Relaxed surfaces of MgOHCl (P63mc)

Miller indices refer to the conventional cell with roughly a = 3.4 Å, c = 10.1 Å. A slab's termination, or an adsorbate's site, needn't be the most stable one. Unless it was free, the lattice is the bulk crystal's, which may come from another functional.

A (10-10) slab (8 Cl, 8 H, 8 Mg and 8 O atoms), relaxed in r2SCAN+rVV10 with the first 12 atoms held:
32
Lattice="3.3627 0 0 0 10.2518 0 0 0 25.9688" pbc="T T F"
Cl 0 3.474 11.043
Mg 0 10.243 11.043
Mg 1.681 5.117 12.014
Cl 1.681 8.6 12.014
O 0 0.756 12.984
H 0 1.725 12.984
O 0 5.882 12.984
H 0 6.851 12.984
Cl 1.681 3.474 13.955
Mg 1.681 10.243 13.955
Mg 0 5.117 14.926
Cl 0 8.6 14.926
H 0 2.02 7.226
O 0 1.134 7.598
Cl 1.681 4.323 7.693
Mg 1.681 0.379 8.249
Cl 0 8.738 8.886
Mg 0 5.202 9.183
O 1.681 0.824 10.249
O 1.681 5.973 10.178
H 1.681 6.941 10.228
H 1.681 1.787 10.338
H 1.681 6.913 15.631
H 1.681 1.815 15.741
O 1.681 5.95 15.72
O 1.681 0.847 15.791
Mg 0 0.076 16.786
Cl 0 3.612 17.083
Mg 1.681 5.505 17.72
Cl 1.681 9.449 18.276
O 0 6.259 18.371
H 0 7.146 18.743

A (10-10) slab (8 Cl, 8 H, 8 Mg and 8 O atoms), relaxed in r2SCAN+rVV10 with the first 12 atoms held:
32
Lattice="3.3627 0 0 0 10.2518 0 0 0 24.9981" pbc="T T F"
O 0 0.756 11.043
H 0 1.725 11.043
O 0 5.882 11.043
H 0 6.851 11.043
Cl 1.681 3.474 12.014
Mg 1.681 10.243 12.014
Mg 0 5.117 12.984
Cl 0 8.6 12.984
O 1.681 0.756 13.955
H 1.681 1.725 13.955
O 1.681 5.882 13.955
H 1.681 6.851 13.955
Cl 0 4.585 5.28
Mg 0 5.302 7.326
H 1.681 1.443 7.565
O 1.681 0.741 8.222
O 1.681 6.017 8.251
H 1.681 6.973 8.418
Cl 0 3.524 9.012
Mg 0 0.228 9.055
Cl 1.681 8.632 9.909
Mg 1.681 5.085 10.097
Mg 0 10.211 14.901
Cl 0 3.506 15.089
Mg 1.681 5.354 15.943
Cl 1.681 8.65 15.986
H 0 1.847 16.58
O 0 0.891 16.747
O 0 5.867 16.776
H 0 6.569 17.433
Mg 1.681 0.176 17.672
Cl 1.681 9.711 19.718

A (10-11) slab (8 Cl, 8 H, 8 Mg and 8 O atoms), relaxed in r2SCAN+rVV10 with the first 12 atoms held:
32
Lattice="3.3627 0 0 1.6814 10.6574 0 0 0 25.5145" pbc="T T F"
O 1.681 9.793 11.086
Mg 1.681 3.596 11.344
H 3.363 0.068 11.351
Mg 3.363 8.792 11.811
Cl 1.681 6.946 12.296
O 3.363 4.066 12.487
Cl 1.681 1.485 12.763
H 3.363 4.998 12.752
O 3.363 8.997 13.888
Mg 3.363 2.8 14.146
H 3.363 9.929 14.152
Mg 1.681 7.996 14.612
Cl 1.681 4.427 6.983
H 1.681 0.748 8.116
O 3.363 10.498 8.431
Mg 3.363 4.633 8.651
Mg 1.681 9.706 9.011
Cl 3.363 7.747 9.385
Cl 3.363 2.397 9.877
O 1.681 4.977 9.909
H 1.681 5.907 10.165
O 1.681 3.496 15.111
H 1.681 4.462 15.106
Cl 3.363 6.238 15.389
Cl 3.363 1.046 16.102
O 1.681 8.583 16.586
H 1.681 9.556 16.579
Mg 1.681 2.852 17.023
Mg 3.363 7.609 17.408
O 3.363 3.437 17.833
H 3.363 4.207 18.409
Cl 1.681 6.576 18.793

A (20-21) slab (16 Cl, 16 H, 16 Mg and 16 O atoms), relaxed in r2SCAN+rVV10 with the first 28 atoms held:
64
Lattice="3.3627 0 0 1.6814 20.7094 0 0 0 26.8085" pbc="T T F"
Mg 3.363 9.595 10.995
H 1.681 16.523 10.999
Mg 1.681 4.384 11.235
Cl 3.363 13.043 11.485
O 1.681 20.638 11.583
H 3.363 0.889 11.72
Cl 1.681 7.832 11.725
O 3.363 5.004 12.304
H 3.363 5.963 12.44
Mg 3.363 19.745 12.437
Mg 1.681 14.533 12.677
Cl 1.681 2.484 12.927
O 3.363 10.079 13.025
H 3.363 11.038 13.161
Cl 1.681 17.981 13.167
O 3.363 15.154 13.746
Mg 1.681 9.186 13.878
H 3.363 16.113 13.882
Mg 3.363 3.974 14.119
Cl 1.681 12.634 14.368
O 3.363 20.229 14.467
H 1.681 0.479 14.603
Cl 3.363 7.422 14.608
O 1.681 4.595 15.187
H 1.681 5.554 15.324
Mg 1.681 19.335 15.32
Mg 3.363 14.124 15.56
Cl 3.363 2.074 15.81
Cl 1.681 4.637 6.795
H 3.363 12.144 7.482
O 3.363 11.226 7.766
Cl 1.681 14.33 8.231
Mg 1.681 10.376 8.287
Mg 3.363 5.054 8.429
H 1.681 1.118 8.457
Cl 3.363 8.438 8.677
O 1.681 0.244 8.857
O 1.681 5.581 9.619
Mg 1.681 20.269 9.555
H 1.681 6.527 9.81
Mg 3.363 14.952 9.835
Cl 3.363 3.002 9.912
Cl 3.363 18.335 10.16
O 1.681 10.539 10.346
H 1.681 11.482 10.56
O 1.681 15.559 10.947
O 1.681 9.737 15.86
H 1.681 10.702 15.95
Cl 3.363 17.624 16.245
O 1.681 14.87 16.45
H 1.681 15.836 16.463
Mg 3.363 8.776 16.672
Mg 1.681 3.744 16.989
H 3.363 0.285 17.142
O 1.681 20.032 17.267
Cl 3.363 12.41 17.539
O 3.363 4.209 17.874
Cl 1.681 7.594 17.964
Mg 3.363 19.109 18.165
H 3.363 4.985 18.442
Mg 1.681 14.2 18.38
O 3.363 14.892 19.125
H 3.363 15.707 19.633
Cl 1.681 18.209 19.627

A (10-12) slab (10 Cl, 10 H, 10 Mg and 10 O atoms), relaxed in r2SCAN+rVV10 with the first 15 atoms held:
40
Lattice="3.3627 0 0 0 11.7908 0 0 0 27.8046" pbc="T T F"
Cl 1.681 11.454 12.224
O 0 2.237 12.57
O 1.681 8.132 12.57
H 0 3.079 13.048
Mg 0 6.988 13.036
H 1.681 8.975 13.048
Cl 1.681 5.079 13.068
Mg 0 0.613 13.88
Cl 0 10.016 14.756
O 1.681 0.798 15.102
O 0 6.694 15.102
H 1.681 1.641 15.58
Cl 0 3.641 15.6
Mg 1.681 5.549 15.568
H 0 7.536 15.58
Cl 1.681 3.767 7.209
H 1.681 11.782 7.577
O 1.681 10.83 7.694
Cl 1.681 7.948 7.915
Mg 0 9.858 8.002
Mg 0 3.64 8.869
Cl 0 1.218 9.614
O 0 9.496 10.103
O 1.681 3.731 10.199
Mg 1.681 8.368 10.341
H 0 10.366 10.518
H 1.681 4.583 10.649
Cl 0 6.474 10.572
Mg 1.681 2.046 11.25
Mg 1.681 10.969 16.297
O 0 11.423 17.473
O 1.681 5.389 17.639
H 0 0.555 17.761
Cl 1.681 8.7 17.829
Mg 0 4.157 17.938
H 1.681 6.307 17.952
Cl 1.681 2.632 18.84
Mg 0 10.213 19.078
O 1.681 10.605 20.05
H 1.681 11.264 20.746
